Relaxed structures: P63/mmc Pr(0001) on Fm-3m PrH2(111)

13 cells of Pr(0001) on 12 of PrH2(111), with [7-5-20] along [1-21]; the film is strained by +1.0% and +1.0% in the plane and −1.3% along its normal. The learned potential PET-MAD placed the film on the substrate, for up to three pairs of terminations. DFT then relaxed up to 6 Å on each side of the interface, with the rest of the substrate held and the rest of the film rigid, and the same atoms of each slab alone.

The interface (H96Pr100), relaxed in r2SCAN+rVV10:
196
Lattice="0 13.574 0 -11.7554 -6.787 0 0 0 35.84" pbc="T T F"
H -7.841 -4.525 6.6
H -9.8 -1.132 6.6
H -5.882 -1.132 6.6
H -1.964 -1.132 6.6
H -7.841 2.262 6.6
H -3.923 2.262 6.6
H -0.004 2.262 6.6
H -9.8 5.655 6.6
H -5.882 5.655 6.6
H -1.964 5.655 6.6
H -3.923 9.049 6.6
H -0.004 9.049 6.6
Pr -9.799 -3.396 7.543
Pr -7.84 -0.003 7.543
Pr -3.921 -0.003 7.543
Pr -9.799 3.391 7.543
Pr -5.88 3.391 7.543
Pr -1.962 3.391 7.543
Pr -7.84 6.784 7.543
Pr -3.921 6.784 7.543
Pr -0.003 6.784 7.543
Pr -5.88 10.178 7.543
Pr -1.962 10.178 7.543
Pr -0.003 13.571 7.543
H -9.805 -5.659 8.317
H -7.846 -2.266 8.317
H -3.927 -2.266 8.317
H -9.805 1.128 8.317
H -5.887 1.128 8.317
H -1.968 1.128 8.317
H -7.846 4.521 8.317
H -3.927 4.521 8.317
H -0.009 4.521 8.317
H -5.887 7.915 8.317
H -1.968 7.915 8.317
H -0.009 11.308 8.317
H -9.797 -3.392 9.884
H -5.879 -3.392 9.884
H -7.838 0.001 9.884
H -3.919 0.001 9.884
H -0.001 0.001 9.884
H -9.797 3.395 9.884
H -5.879 3.395 9.884
H -1.96 3.395 9.884
H -7.838 6.788 9.884
H -3.919 6.788 9.884
H -0.001 6.788 9.884
H -1.96 10.182 9.884
Pr -9.796 -5.657 10.765
Pr -7.836 -2.263 10.765
Pr -3.918 -2.263 10.765
Pr -9.796 1.13 10.765
Pr -5.877 1.13 10.765
Pr -1.959 1.13 10.765
Pr -7.836 4.524 10.765
Pr -3.918 4.524 10.765
Pr 0.001 4.524 10.765
Pr -5.877 7.917 10.765
Pr -1.959 7.917 10.765
Pr 0.001 11.311 10.765
H -7.837 -4.525 11.622
H -9.796 -1.131 11.622
H -5.878 -1.131 11.622
H -1.959 -1.131 11.622
H -7.837 2.262 11.622
H -3.918 2.262 11.622
H 0 2.262 11.622
H -9.796 5.656 11.622
H -5.878 5.656 11.622
H -1.959 5.656 11.622
H -3.918 9.049 11.622
H 0 9.049 11.622
H -9.802 -5.655 13.162
H -7.835 -2.26 13.161
H -3.924 -2.262 13.161
H -9.786 1.125 13.161
H -5.877 1.126 13.161
H -1.97 1.123 13.163
H -7.835 4.528 13.163
H -3.916 4.526 13.166
H -0.004 4.527 13.165
H -5.88 7.929 13.162
H -1.961 7.915 13.166
H 0 11.307 13.162
Pr -7.84 -4.516 13.972
Pr -9.792 -1.132 13.972
Pr -5.879 -1.131 13.966
Pr -1.969 -1.136 13.971
Pr -11.742 2.25 13.969
Pr -7.832 2.258 13.97
Pr -3.924 2.257 13.972
Pr -0.02 2.258 13.969
Pr -9.798 5.657 13.979
Pr -5.876 5.675 13.969
Pr -1.961 5.656 13.995
Pr -3.925 9.054 13.972
H -9.814 -3.4 14.761
H -5.881 -3.383 14.822
H -11.741 -0.011 14.818
H -7.827 -0.005 14.822
H -3.927 -0.009 14.821
H -0.013 -0.007 14.78
H -9.784 3.387 14.78
H -5.875 3.41 14.761
H -1.977 3.386 14.816
H -7.838 6.798 14.784
H -3.916 6.804 14.818
H -1.943 10.166 14.761
H -7.861 -4.496 16.352
H -9.753 -1.142 16.367
H -5.877 -1.133 16.374
H -11.69 2.219 16.353
H -3.947 2.224 16.368
H -0.071 2.223 16.353
H -7.798 2.264 16.351
H -9.795 5.654 16.353
H -5.875 5.73 16.353
H -1.961 5.654 16.39
H -3.937 9.088 16.368
H -1.974 12.404 16.351
Pr -9.861 -3.438 17.124
Pr -5.877 3.462 17.125
Pr -1.9 10.14 17.125
Pr -5.926 -3.363 17.222
Pr -3.921 -0.061 17.221
Pr -11.696 -0.041 17.199
Pr -7.784 0.021 17.222
Pr -9.749 3.39 17.172
Pr -2.02 3.36 17.196
Pr -7.855 6.821 17.176
Pr -3.916 6.852 17.198
Pr -0.021 13.532 17.173
H -9.855 -5.679 17.888
H -11.71 4.476 17.878
H -0.059 4.476 17.924
H -7.818 4.583 17.888
H -3.926 4.595 17.922
H -1.891 7.885 17.919
H -7.952 -2.251 17.951
H -9.729 1.134 17.963
H -1.987 1.068 17.958
H -5.809 1.218 17.959
H -5.915 7.973 17.97
H -3.873 11.203 17.959
Pr -8.678 -2.369 20.241
Pr -11.603 4.398 20.243
Pr -9.978 -5.726 20.256
Pr -2.038 0.722 20.322
Pr -9.411 1.284 20.326
Pr -5.567 1.917 20.253
Pr -0.364 4.267 20.277
Pr -7.799 4.725 20.258
Pr -3.96 4.972 20.272
Pr -1.562 7.737 20.273
Pr -6.198 8.19 20.333
Pr -3.399 10.643 20.257
Pr -5.882 -1.129 20.716
Pr -10.926 -3.807 23.339
Pr -10.285 -0.316 23.266
Pr -2.957 2.292 23.26
Pr -5.644 4.583 23.328
Pr -4.38 8.206 23.284
Pr -1.018 9.406 23.303
Pr -7.189 -2.89 23.405
Pr -3.699 -1.373 23.393
Pr -6.739 0.886 23.401
Pr -9.277 3.536 23.379
Pr -1.954 5.662 23.43
Pr -8.203 7.144 23.37
Pr -0.143 13.068 23.355
Pr -10.432 -5.823 26.373
Pr -9.528 -2.169 26.373
Pr -5.911 -1.125 26.373
Pr -2.294 -0.08 26.373
Pr -8.624 1.486 26.373
Pr -5.007 2.53 26.373
Pr -1.39 3.574 26.373
Pr -11.337 4.096 26.373
Pr -7.72 5.14 26.373
Pr -4.103 6.184 26.373
Pr -0.485 7.229 26.373
Pr -6.815 8.795 26.373
Pr -3.198 9.839 26.373
Pr -8.912 -4.237 29.131
Pr -11.625 -1.627 29.131
Pr -8.008 -0.583 29.131
Pr -4.391 0.461 29.131
Pr -0.774 1.505 29.131
Pr -10.721 2.027 29.131
Pr -7.104 3.072 29.131
Pr -3.486 4.116 29.131
Pr -9.816 5.682 29.131
Pr -6.199 6.726 29.131
Pr -2.582 7.77 29.131
Pr -5.295 10.381 29.131
Pr -1.678 11.425 29.131

The strained slab of P63/mmc Pr(0001) alone (Pr52), relaxed in r2SCAN+rVV10:
52
Lattice="0 13.574 0 -11.7554 -6.787 0 0 0 22.4" pbc="T T F"
Pr -9.541 -2.173 6.845
Pr -2.292 -0.072 6.817
Pr -8.64 1.478 6.821
Pr -4.996 2.524 6.845
Pr -1.38 3.551 6.836
Pr -4.123 6.164 6.83
Pr -0.484 7.243 6.837
Pr -6.812 8.773 6.821
Pr -10.445 -5.823 6.856
Pr -5.917 -1.131 6.866
Pr -11.339 4.065 6.855
Pr -7.706 5.146 6.861
Pr -3.19 9.813 6.852
Pr -11.035 -3.722 9.688
Pr -7.414 -2.687 9.673
Pr -3.794 -1.643 9.674
Pr -10.12 -0.072 9.668
Pr -6.507 0.974 9.677
Pr -2.888 2.008 9.668
Pr -9.219 3.578 9.685
Pr -5.593 4.625 9.691
Pr -1.988 5.67 9.678
Pr -8.314 7.243 9.686
Pr -4.703 8.276 9.665
Pr -1.081 9.318 9.693
Pr -0.182 12.976 9.68
Pr -10.436 -5.829 12.774
Pr -9.532 -2.174 12.774
Pr -5.915 -1.13 12.774
Pr -2.298 -0.086 12.774
Pr -8.628 1.48 12.774
Pr -5.011 2.525 12.774
Pr -1.394 3.569 12.774
Pr -11.341 4.091 12.774
Pr -7.724 5.135 12.774
Pr -4.107 6.179 12.774
Pr -0.49 7.223 12.774
Pr -6.819 8.789 12.774
Pr -3.202 9.834 12.774
Pr -8.916 -4.243 15.532
Pr -11.629 -1.633 15.532
Pr -8.012 -0.588 15.532
Pr -4.395 0.456 15.532
Pr -0.778 1.5 15.532
Pr -10.725 2.022 15.532
Pr -7.108 3.066 15.532
Pr -3.49 4.11 15.532
Pr -9.82 5.677 15.532
Pr -6.203 6.721 15.532
Pr -2.586 7.765 15.532
Pr -5.299 10.375 15.532
Pr -1.682 11.419 15.532
